Relaxed structures: amorphous Er0.5Si0.5O1.5N0.17 on 4H-SiC

The learned potential PET-MAD made the insulator by melting and quenching. DFT then relaxed each cell, the stacks only partly.

A periodic stack with two interfaces, and hydrogen caps where the channel is cut (C120Er19H24N7O68Si139), relaxed in r2SCAN:
377
Lattice="9.2284 5.328 0 -9.2284 5.328 0 0 0 45.2629" pbc="T T T"
Si -6.129 5.309 0.019
Si 4.613 7.986 0.05
Si -3.073 5.303 0.107
Si 1.503 7.995 0.092
C 0.009 1.743 0.572
C -1.519 4.394 0.561
C 1.549 4.419 0.613
C 4.628 4.405 0.566
C -7.697 4.456 0.603
C -6.149 7.093 0.57
C -3.077 7.08 0.626
C 3.069 7.085 0.583
C 6.148 7.084 0.615
C -1.545 9.749 0.633
C -4.612 4.421 0.702
C -0.008 7.069 0.652
Si 0.004 1.766 2.49
Si 3.078 1.778 2.485
Si -1.528 4.427 2.499
Si 1.542 4.437 2.492
Si 4.617 4.429 2.483
Si -7.698 4.451 2.511
Si -3.078 7.106 2.513
Si -0.003 7.092 2.518
Si 3.073 7.095 2.504
Si 6.154 7.101 2.515
Si -1.539 9.764 2.507
Si -4.616 4.438 2.553
C -1.538 0.888 3.142
C 1.538 0.888 3.142
C -6.152 3.552 3.142
C -3.076 3.552 3.142
C 0 3.552 3.142
C 3.076 3.552 3.142
C 6.152 3.552 3.142
C -4.614 6.216 3.142
C -1.538 6.216 3.142
C 1.538 6.216 3.142
C 4.614 6.216 3.142
C 0 8.88 3.142
Si -1.538 0.888 5.036
Si 1.538 0.888 5.036
Si -6.152 3.552 5.036
Si -3.076 3.552 5.036
Si 0 3.552 5.036
Si 3.076 3.552 5.036
Si 6.152 3.552 5.036
Si -4.614 6.216 5.036
Si -1.538 6.216 5.036
Si 1.538 6.216 5.036
Si 4.614 6.216 5.036
Si 0 8.88 5.036
C -3.076 1.776 5.666
C 0 1.776 5.666
C 3.076 1.776 5.666
C -7.69 4.44 5.666
C -4.614 4.44 5.666
C -1.538 4.44 5.666
C 1.538 4.44 5.666
C 4.614 4.44 5.666
C 7.69 4.44 5.666
C -3.076 7.104 5.666
C 0 7.104 5.666
C 3.076 7.104 5.666
Si -3.076 1.776 7.554
Si 0 1.776 7.554
Si 3.076 1.776 7.554
Si -7.69 4.44 7.554
Si -4.614 4.44 7.554
Si -1.538 4.44 7.554
Si 1.538 4.44 7.554
Si 4.614 4.44 7.554
Si 7.69 4.44 7.554
Si -3.076 7.104 7.554
Si 0 7.104 7.554
Si 3.076 7.104 7.554
C 0 0 8.178
C -4.614 2.664 8.178
C -1.538 2.664 8.178
C 1.538 2.664 8.178
C 4.614 2.664 8.178
C -6.152 5.328 8.178
C -3.076 5.328 8.178
C 0 5.328 8.178
C 3.076 5.328 8.178
C 6.152 5.328 8.178
C -1.538 7.992 8.178
C 1.538 7.992 8.178
Si 0 0 10.071
Si -4.614 2.664 10.071
Si -1.538 2.664 10.071
Si 1.538 2.664 10.071
Si 4.614 2.664 10.071
Si -6.152 5.328 10.071
Si -3.076 5.328 10.071
Si 0 5.328 10.071
Si 3.076 5.328 10.071
Si 6.152 5.328 10.071
Si -1.538 7.992 10.071
Si 1.538 7.992 10.071
C -3.076 1.776 10.702
C 0 1.776 10.702
C 3.076 1.776 10.702
C -7.69 4.44 10.702
C -4.614 4.44 10.702
C -1.538 4.44 10.702
C 1.538 4.44 10.702
C 4.614 4.44 10.702
C 7.69 4.44 10.702
C -3.076 7.104 10.702
C 0 7.104 10.702
C 3.076 7.104 10.702
H -3.076 1.776 11.772
H 0 1.776 11.772
H 3.076 1.776 11.772
H -7.69 4.44 11.772
H -4.614 4.44 11.772
H -1.538 4.44 11.772
H 1.538 4.44 11.772
H 4.614 4.44 11.772
H 7.69 4.44 11.772
H -3.076 7.104 11.772
H 0 7.104 11.772
H 3.076 7.104 11.772
H -3.076 1.776 15.632
H 0 1.776 15.632
H 3.076 1.776 15.632
H -7.69 4.44 15.632
H -4.614 4.44 15.632
H -1.538 4.44 15.632
H 1.538 4.44 15.632
H 4.614 4.44 15.632
H 7.69 4.44 15.632
H -3.076 7.104 15.632
H 0 7.104 15.632
H 3.076 7.104 15.632
C -3.076 1.776 16.702
C 0 1.776 16.702
C 3.076 1.776 16.702
C -7.69 4.44 16.702
C -4.614 4.44 16.702
C -1.538 4.44 16.702
C 1.538 4.44 16.702
C 4.614 4.44 16.702
C 7.69 4.44 16.702
C -3.076 7.104 16.702
C 0 7.104 16.702
C 3.076 7.104 16.702
Si 0 0 17.333
Si -4.614 2.664 17.333
Si -1.538 2.664 17.333
Si 1.538 2.664 17.333
Si 4.614 2.664 17.333
Si -6.152 5.328 17.333
Si -3.076 5.328 17.333
Si 0 5.328 17.333
Si 3.076 5.328 17.333
Si 6.152 5.328 17.333
Si -1.538 7.992 17.333
Si 1.538 7.992 17.333
C 0 0 19.227
C -4.614 2.664 19.227
C -1.538 2.664 19.227
C 1.538 2.664 19.227
C 4.614 2.664 19.227
C -6.152 5.328 19.227
C -3.076 5.328 19.227
C 0 5.328 19.227
C 3.076 5.328 19.227
C 6.152 5.328 19.227
C -1.538 7.992 19.227
C 1.538 7.992 19.227
Si -3.076 1.776 19.85
Si 0 1.776 19.85
Si 3.076 1.776 19.85
Si -7.69 4.44 19.85
Si -4.614 4.44 19.85
Si -1.538 4.44 19.85
Si 1.538 4.44 19.85
Si 4.614 4.44 19.85
Si 7.69 4.44 19.85
Si -3.076 7.104 19.85
Si 0 7.104 19.85
Si 3.076 7.104 19.85
C -3.076 1.776 21.738
C 0 1.776 21.738
C 3.076 1.776 21.738
C -7.69 4.44 21.738
C -4.614 4.44 21.738
C -1.538 4.44 21.738
C 1.538 4.44 21.738
C 4.614 4.44 21.738
C 7.69 4.44 21.738
C -3.076 7.104 21.738
C 0 7.104 21.738
C 3.076 7.104 21.738
Si -1.538 0.888 22.369
Si 1.538 0.888 22.369
Si -6.152 3.552 22.369
Si -3.076 3.552 22.369
Si 0 3.552 22.369
Si 3.076 3.552 22.369
Si 6.152 3.552 22.369
Si -4.614 6.216 22.369
Si -1.538 6.216 22.369
Si 1.538 6.216 22.369
Si 4.614 6.216 22.369
Si 0 8.88 22.369
C -1.538 0.888 24.262
C 1.538 0.888 24.262
C -6.152 3.552 24.262
C -3.076 3.552 24.262
C 0 3.552 24.262
C 3.076 3.552 24.262
C 6.152 3.552 24.262
C -4.614 6.216 24.262
C -1.538 6.216 24.262
C 1.538 6.216 24.262
C 4.614 6.216 24.262
C 0 8.88 24.262
Si -3.082 1.785 24.908
Si -0.007 1.78 24.928
Si 3.08 1.786 24.915
Si -4.613 4.439 24.869
Si -1.542 4.448 24.903
Si 1.538 4.444 24.931
Si 4.619 4.452 24.903
Si -3.077 7.109 24.891
Si -0.002 7.099 24.894
Si 3.08 7.096 24.89
Si -1.543 9.763 24.891
Si 1.535 9.766 24.859
C -7.695 4.443 26.715
C -4.627 4.454 26.739
C -3.096 1.823 26.824
C -1.565 4.482 26.799
C 4.633 4.496 26.791
C -3.087 7.127 26.771
C -0.011 7.099 26.782
C 3.082 7.098 26.772
C -1.549 9.76 26.764
C -0.03 1.787 26.869
C 3.09 1.813 26.869
C 1.536 4.459 26.864
Si -6.167 5.327 27.29
Si -4.65 2.7 27.406
Si 4.682 2.754 27.429
Si -3.128 5.371 27.411
Si 6.194 5.371 27.439
Si -1.551 7.984 27.418
Si 1.531 7.98 27.352
Si -0.01 10.603 27.377
Si -1.591 2.737 27.457
Si 1.518 2.685 27.533
Si -0.029 5.344 27.458
Si 3.104 5.35 27.479
O -6.184 5.164 28.99
O -3.252 5.391 29.037
O -1.521 7.891 29.04
O 0.01 10.446 29.007
O -4.881 2.892 29.074
O -1.629 2.886 29.118
O 4.767 2.936 29.068
O -0.103 5.299 29.131
O 6.306 5.469 29.053
N 1.634 8.052 29.05
O 3.179 5.327 29.15
N 1.51 2.655 29.272
Si 2.957 8.906 29.583
Er -0.238 1.604 30.105
Er -5.899 7.161 30.097
Er -0.054 8.415 30.334
Er -1.889 4.837 30.446
Er 1.541 4.782 30.499
Er 4.999 4.926 30.556
O -6.588 3.919 31.158
O 3.365 3.62 31.544
O -0.159 3.412 31.596
O 0.188 10.444 31.568
O 0.657 6.516 31.683
O 4.879 6.766 31.752
O -6.776 6.413 32.014
O 6.825 3.951 32.057
Si -7.482 4.956 32.067
O -2.518 6.427 32.12
N -2.645 3.571 32.578
Si -3.914 2.462 32.886
Si -2.447 7.871 32.868
Si -1.027 3.248 32.986
Er 3.276 2.604 33.517
O -4.967 3.613 33.568
Er 8.413 4.917 33.648
N 1.489 9.569 33.586
O -0.895 1.799 33.734
Er 0.846 6.769 33.763
O -1.1 7.968 33.845
O -3.706 7.775 33.923
O -0.56 4.503 34.01
Er -3.373 5.353 34.094
Si -6.237 4.37 34.34
O 2.912 6.56 34.289
O 5.612 6.839 34.261
O -5.546 5.845 34.393
O 1.76 3.504 34.583
Si 4.252 6.231 35.078
Si 0.467 4.092 35.343
O 4.583 4.703 35.409
O -6.51 3.805 35.826
O 7.757 4.977 35.801
O -2.89 4.025 35.91
O 0.715 5.617 35.911
Er -2.049 1.95 36.051
Er -3.202 8.693 36.185
O -0.289 3.024 36.261
O -3.356 6.447 36.256
O 4.455 7.224 36.431
Si 3.597 8.497 37.014
Si -3.299 5.074 37.099
O -4.687 4.339 37.694
Er -0.135 10.34 37.722
Er 1.271 6.318 37.974
O 5.679 3.458 38.242
O 2.587 8.171 38.189
O -1.737 1.113 38.289
O 1.39 0.868 38.421
O -2.514 5.212 38.492
O 3.178 5.573 38.546
O -0.214 8.219 38.558
O 0.043 5.015 38.947
O 5.36 7.105 39.499
Si -1.379 4.779 39.579
Si -2.234 1.687 39.749
Si 5.543 3.395 39.833
Si 4.066 6.023 39.779
O -1.594 3.17 39.952
Er -5.439 3.721 39.969
Si -7.952 6.001 40.036
O -0.147 10.329 39.959
Si -0.501 8.703 40.11
O 4.782 4.725 40.474
O -2.141 8.596 40.454
O -6.807 5.057 40.603
O -4.422 7.555 40.683
O 3.254 7.027 40.78
O 1.086 1.968 40.963
O -1.498 5.415 41.053
O 1.685 4.533 41.349
O 7.278 6.362 41.259
N 0.297 8.088 41.409
O -4.243 4.516 41.533
Er -0.055 3.584 42.032
Er 3.088 3.094 42.054
Er -2.791 6.849 42.124
Er 1.756 6.396 42.26
Si 7.58 6.085 42.857
Si -0.103 8.725 42.923
Si -4.559 4.397 43.073
N -0.261 10.465 43.375
O -1.456 2.312 43.532
O -4.538 7.852 43.526
O 1.52 2.707 43.559
O -5.889 5.169 43.639
O 0.086 5.26 43.562
O 3.101 5.258 43.572
O 6.268 5.469 43.597
N -1.475 7.945 43.551
O -4.581 2.878 43.662
O -3.233 5.221 43.7
O 1.304 8.142 43.714
Si -1.53 2.596 45.242
Si 1.544 2.66 45.189
Si 0.033 5.306 45.195
Si 3.087 5.282 45.19
Si 6.154 5.301 45.25
Si -4.593 7.95 45.163
Si -1.548 7.959 45.243
Si -0.033 10.62 45.183

A periodic stack with two interfaces, and hydrogen caps where the channel is cut (C120Er19H24N7O68Si139), relaxed in r2SCAN:
377
Lattice="9.2284 5.328 0 -9.2284 5.328 0 0 0 46.0648" pbc="T T T"
Si -1.517 2.679 0.032
Si 0.015 5.303 0.03
Si -6.123 5.354 0.014
Si -4.614 7.968 0.018
Si -3.043 5.33 0.052
Si 6.175 5.309 0.066
C 0.035 7.114 0.528
C -3.069 1.777 0.579
C 0.03 1.776 0.562
C 1.559 4.422 0.573
C 4.622 4.438 0.598
C -7.686 4.457 0.596
C -4.591 4.459 0.643
C -3.05 7.114 0.613
C 3.09 7.12 0.637
C -1.512 4.441 0.696
C -6.134 7.1 0.682
C -1.524 9.767 0.677
Si -3.08 1.778 2.503
Si 0.01 1.775 2.494
Si -7.69 4.442 2.503
Si -4.612 4.442 2.517
Si -1.533 4.438 2.548
Si 1.542 4.432 2.494
Si 4.613 4.439 2.507
Si -6.151 7.1 2.534
Si -3.073 7.106 2.514
Si 0.011 7.107 2.491
Si 3.077 7.108 2.507
Si -1.536 9.767 2.54
C -1.538 0.888 3.142
C 1.538 0.888 3.142
C -6.152 3.552 3.142
C -3.076 3.552 3.142
C 0 3.552 3.142
C 3.076 3.552 3.142
C 6.152 3.552 3.142
C -4.614 6.216 3.142
C -1.538 6.216 3.142
C 1.538 6.216 3.142
C 4.614 6.216 3.142
C 0 8.88 3.142
Si -1.538 0.888 5.036
Si 1.538 0.888 5.036
Si -6.152 3.552 5.036
Si -3.076 3.552 5.036
Si 0 3.552 5.036
Si 3.076 3.552 5.036
Si 6.152 3.552 5.036
Si -4.614 6.216 5.036
Si -1.538 6.216 5.036
Si 1.538 6.216 5.036
Si 4.614 6.216 5.036
Si 0 8.88 5.036
C -3.076 1.776 5.666
C 0 1.776 5.666
C 3.076 1.776 5.666
C -7.69 4.44 5.666
C -4.614 4.44 5.666
C -1.538 4.44 5.666
C 1.538 4.44 5.666
C 4.614 4.44 5.666
C 7.69 4.44 5.666
C -3.076 7.104 5.666
C 0 7.104 5.666
C 3.076 7.104 5.666
Si -3.076 1.776 7.554
Si 0 1.776 7.554
Si 3.076 1.776 7.554
Si -7.69 4.44 7.554
Si -4.614 4.44 7.554
Si -1.538 4.44 7.554
Si 1.538 4.44 7.554
Si 4.614 4.44 7.554
Si 7.69 4.44 7.554
Si -3.076 7.104 7.554
Si 0 7.104 7.554
Si 3.076 7.104 7.554
C 0 0 8.178
C -4.614 2.664 8.178
C -1.538 2.664 8.178
C 1.538 2.664 8.178
C 4.614 2.664 8.178
C -6.152 5.328 8.178
C -3.076 5.328 8.178
C 0 5.328 8.178
C 3.076 5.328 8.178
C 6.152 5.328 8.178
C -1.538 7.992 8.178
C 1.538 7.992 8.178
Si 0 0 10.071
Si -4.614 2.664 10.071
Si -1.538 2.664 10.071
Si 1.538 2.664 10.071
Si 4.614 2.664 10.071
Si -6.152 5.328 10.071
Si -3.076 5.328 10.071
Si 0 5.328 10.071
Si 3.076 5.328 10.071
Si 6.152 5.328 10.071
Si -1.538 7.992 10.071
Si 1.538 7.992 10.071
C -3.076 1.776 10.702
C 0 1.776 10.702
C 3.076 1.776 10.702
C -7.69 4.44 10.702
C -4.614 4.44 10.702
C -1.538 4.44 10.702
C 1.538 4.44 10.702
C 4.614 4.44 10.702
C 7.69 4.44 10.702
C -3.076 7.104 10.702
C 0 7.104 10.702
C 3.076 7.104 10.702
H -3.076 1.776 11.772
H 0 1.776 11.772
H 3.076 1.776 11.772
H -7.69 4.44 11.772
H -4.614 4.44 11.772
H -1.538 4.44 11.772
H 1.538 4.44 11.772
H 4.614 4.44 11.772
H 7.69 4.44 11.772
H -3.076 7.104 11.772
H 0 7.104 11.772
H 3.076 7.104 11.772
H -3.076 1.776 15.632
H 0 1.776 15.632
H 3.076 1.776 15.632
H -7.69 4.44 15.632
H -4.614 4.44 15.632
H -1.538 4.44 15.632
H 1.538 4.44 15.632
H 4.614 4.44 15.632
H 7.69 4.44 15.632
H -3.076 7.104 15.632
H 0 7.104 15.632
H 3.076 7.104 15.632
C -3.076 1.776 16.702
C 0 1.776 16.702
C 3.076 1.776 16.702
C -7.69 4.44 16.702
C -4.614 4.44 16.702
C -1.538 4.44 16.702
C 1.538 4.44 16.702
C 4.614 4.44 16.702
C 7.69 4.44 16.702
C -3.076 7.104 16.702
C 0 7.104 16.702
C 3.076 7.104 16.702
Si 0 0 17.333
Si -4.614 2.664 17.333
Si -1.538 2.664 17.333
Si 1.538 2.664 17.333
Si 4.614 2.664 17.333
Si -6.152 5.328 17.333
Si -3.076 5.328 17.333
Si 0 5.328 17.333
Si 3.076 5.328 17.333
Si 6.152 5.328 17.333
Si -1.538 7.992 17.333
Si 1.538 7.992 17.333
C 0 0 19.227
C -4.614 2.664 19.227
C -1.538 2.664 19.227
C 1.538 2.664 19.227
C 4.614 2.664 19.227
C -6.152 5.328 19.227
C -3.076 5.328 19.227
C 0 5.328 19.227
C 3.076 5.328 19.227
C 6.152 5.328 19.227
C -1.538 7.992 19.227
C 1.538 7.992 19.227
Si -3.076 1.776 19.85
Si 0 1.776 19.85
Si 3.076 1.776 19.85
Si -7.69 4.44 19.85
Si -4.614 4.44 19.85
Si -1.538 4.44 19.85
Si 1.538 4.44 19.85
Si 4.614 4.44 19.85
Si 7.69 4.44 19.85
Si -3.076 7.104 19.85
Si 0 7.104 19.85
Si 3.076 7.104 19.85
C -3.076 1.776 21.738
C 0 1.776 21.738
C 3.076 1.776 21.738
C -7.69 4.44 21.738
C -4.614 4.44 21.738
C -1.538 4.44 21.738
C 1.538 4.44 21.738
C 4.614 4.44 21.738
C 7.69 4.44 21.738
C -3.076 7.104 21.738
C 0 7.104 21.738
C 3.076 7.104 21.738
Si -1.538 0.888 22.369
Si 1.538 0.888 22.369
Si -6.152 3.552 22.369
Si -3.076 3.552 22.369
Si 0 3.552 22.369
Si 3.076 3.552 22.369
Si 6.152 3.552 22.369
Si -4.614 6.216 22.369
Si -1.538 6.216 22.369
Si 1.538 6.216 22.369
Si 4.614 6.216 22.369
Si 0 8.88 22.369
C -1.538 0.888 24.262
C 1.538 0.888 24.262
C -6.152 3.552 24.262
C -3.076 3.552 24.262
C 0 3.552 24.262
C 3.076 3.552 24.262
C 6.152 3.552 24.262
C -4.614 6.216 24.262
C -1.538 6.216 24.262
C 1.538 6.216 24.262
C 4.614 6.216 24.262
C 0 8.88 24.262
Si -0.008 7.102 24.832
Si -3.072 1.779 24.927
Si -0.003 1.778 24.917
Si -7.678 4.439 24.867
Si -1.565 4.431 24.935
Si 1.542 4.447 24.92
Si 4.601 4.452 24.892
Si -6.159 7.091 24.895
Si -3.071 7.103 24.862
Si 3.081 7.1 24.911
Si -1.539 9.762 24.865
Si -4.628 4.437 24.951
C -0.047 7.084 26.664
C -1.553 9.741 26.712
C 1.533 9.753 26.711
C 0 1.76 26.814
C 1.529 4.459 26.812
C 4.574 4.468 26.836
C -3.086 7.12 26.768
C 3.076 7.107 26.794
C 6.15 7.094 26.823
C -4.669 4.445 26.86
C -1.621 4.433 26.878
C -6.177 7.08 26.852
Si 4.592 2.678 27.09
Si 1.495 7.971 27.213
Si -0.049 5.318 27.288
Si -0.014 10.59 27.315
Si 6.187 5.301 27.411
Si -1.54 7.995 27.356
Si -1.541 2.625 27.486
Si -4.611 2.666 27.497
Si 1.52 2.692 27.479
Si -6.24 5.278 27.588
Si -3.21 5.386 27.562
Si 3.043 5.392 27.634
O -0.07 5.515 28.949
O 1.246 7.828 28.85
O 0.008 10.242 28.882
O 6.32 5.131 28.983
O -1.373 7.799 29.008
O -1.423 2.566 29.129
O 1.574 2.793 29.074
O -3.536 5.765 29.101
O 4.613 7.974 29.113
N -6.532 5.248 29.307
N 3.057 5.55 29.347
Si -0.052 7.06 29.577
Si -8.109 5.122 30.068
Er 2.873 7.875 30.327
Er 1.327 4.45 30.394
Si -1.134 1.964 30.611
Er 5.018 5.274 30.555
Er -4.914 6.473 30.642
N 0.15 0.864 30.945
O 4.503 3.244 31.048
O 0.474 6.775 31.034
O 1.373 9.261 31.157
O -2.476 1.515 31.398
O -0.273 3.11 31.564
O 2.299 1.944 32.184
Si 0.703 1.804 32.256
O 1.975 4.575 32.391
O 2.953 7.315 32.444
O -4.043 5.984 32.509
O 4.824 5.462 32.806
Er 3.712 3.444 33.093
Er 0.879 8.102 33.051
O -0.057 1.417 33.641
Si 3.791 6.496 33.607
Er -2.403 1.413 33.664
Si 1.334 5.155 33.785
N 0.07 6.207 33.843
O -3.021 8.081 33.802
Si -3.842 6.578 33.969
O 4.835 7.47 34.361
O 1.953 9.391 34.372
N 2.813 5.575 34.634
O -5.236 7.162 34.611
O 0.867 3.895 34.749
O 6.812 5.105 35.112
Si -2.42 8.815 35.14
O -1.982 2.872 35.238
O -3.158 5.785 35.194
Er -1.143 5.003 35.35
O -0.828 8.405 35.329
Er 0.331 2.019 35.772
Si -6.944 4.282 35.91
Er -3.942 2.704 36.4
O -5.384 4.4 36.4
O -3.279 8.443 36.479
Er 1.729 5.087 36.624
O -7.659 5.597 36.599
Si -0.028 7.969 36.732
O 1.593 8.293 36.69
O 2.374 2.894 36.813
Er -4.839 6.77 36.776
O -0.112 6.374 36.875
O -0.133 3.832 37.091
O -0.974 1.145 37.361
Er 6.742 4.922 37.638
O 5.045 6.224 37.715
O -0.623 8.926 37.899
O -3.079 3.532 38.224
Si 2.325 2.994 38.457
O -3.478 6.21 38.498
Er -8.569 5.286 38.627
Er -0.981 2.838 38.687
O 2.416 4.618 38.734
O 3.699 2.268 38.829
O 1.062 2.207 39.102
Si -3.231 4.803 39.177
Er 4.005 5.894 39.665
O 3.472 7.879 39.704
O 7.944 5.636 39.768
O -1.701 4.756 39.857
O 5.775 4.14 40.029
O -7.043 4.861 39.996
O -4.39 4.723 40.376
Si -5.872 3.923 40.482
Er -4.278 7.317 40.526
Si 6.831 5.144 40.807
Si -1.356 5.636 41.218
O 5.88 6.377 41.261
O 0.162 6.085 41.375
O -2.441 6.769 41.382
O 3.217 5.832 41.784
O -6.126 3.565 42.12
O -5.742 7.182 42.138
O 7.487 4.483 42.194
O -1.565 4.388 42.301
Er 1.542 6.25 42.882
Er 4.781 6.301 43.089
Si -6.022 3.77 43.709
Si -6.006 7.032 43.681
Si -1.559 9.751 43.772
Si -1.551 4.42 43.867
N -4.751 2.826 44.317
N -6.107 5.38 44.328
O 1.799 8.193 44.327
O 1.875 2.457 44.374
O -0.135 5.191 44.407
O 6.313 5.195 44.433
O 8.954 5.214 44.403
O 3.079 5.459 44.415
O -1.538 8.247 44.41
O -1.517 2.902 44.463
O -2.794 5.26 44.495
O -4.749 7.799 44.47
Si 1.609 2.63 45.996
Si -4.615 2.703 46.009
Si 9.216 5.322 46.045
Si 3.087 5.356 46.029
Si 1.602 8.03 46.019
Si -1.53 8.013 46.057
